Relaxed point defects in Au3Ag2S5 (C2/m)

Each is one defect in a periodic cell, named by the atoms that it adds and removes. Nearby atoms may have rearranged, and its site needn't be the most stable one. Unless it was free, the lattice is the bulk crystal's, which may come from another functional.

One Ag vacancy (Ag11Au18S30), relaxed in r2SCAN:
59
Lattice="1.8525 8.7895 6.109 0 17.579 0 -6.6724 17.579 18.0028" pbc="T T T"
Au 0 -0.001 0
Ag 0 3.394 0
Ag 0 10.605 0
Ag 0 14.132 0
S -0.48 7.019 4.344
S -0.447 10.548 4.351
S -0.395 14.07 4.367
S -0.478 17.584 4.425
S -0.451 21.085 4.375
Ag -2.116 14.23 6.035
Au -2.204 17.573 5.975
S -0.009 12.281 7.615
S 0.014 15.798 7.624
S -0.007 19.361 7.63
S 0.007 22.871 7.631
S 0.071 26.362 7.588
Au -3.336 8.793 9.001
Au -3.336 12.325 9.001
Au 0.678 14.054 9.042
Au -3.336 15.83 9.001
Au 0.665 17.568 9.039
Au -3.336 19.329 9.001
Au -3.336 22.835 9.001
Au 0.703 21.106 9.062
Au 0.725 24.614 9.067
Au 0.701 28.12 9.062
S -2.639 21.075 10.439
S -2.636 24.597 10.416
S -2.653 28.146 10.427
S -2.687 14.084 10.462
S -2.725 17.579 10.495
Ag -4.44 20.988 12.027
Ag -4.415 24.579 12.04
Ag -4.454 28.158 12.027
Ag -0.405 15.789 12.072
Ag -0.366 19.368 12.085
Ag -0.38 29.777 12.085
S -2.094 26.368 13.617
S -2.183 15.807 13.696
S -2.166 19.357 13.685
S -2.133 22.873 13.65
S -2.181 29.865 13.672
Au -5.545 15.825 15.045
Au -5.521 19.33 15.05
Au -5.522 29.896 15.05
Au -5.498 22.844 15.07
Au -5.485 26.358 15.073
S -4.891 17.573 16.524
S -4.811 21.07 16.496
S -4.834 24.588 16.488
S -4.813 28.151 16.482
S -4.827 31.661 16.481
Ag -2.704 23.019 18.077
Au -2.616 26.362 18.136
S -4.424 22.859 19.745
S -4.342 26.373 19.687
S -4.369 29.874 19.737
S -4.34 33.387 19.768
S -4.373 36.917 19.761
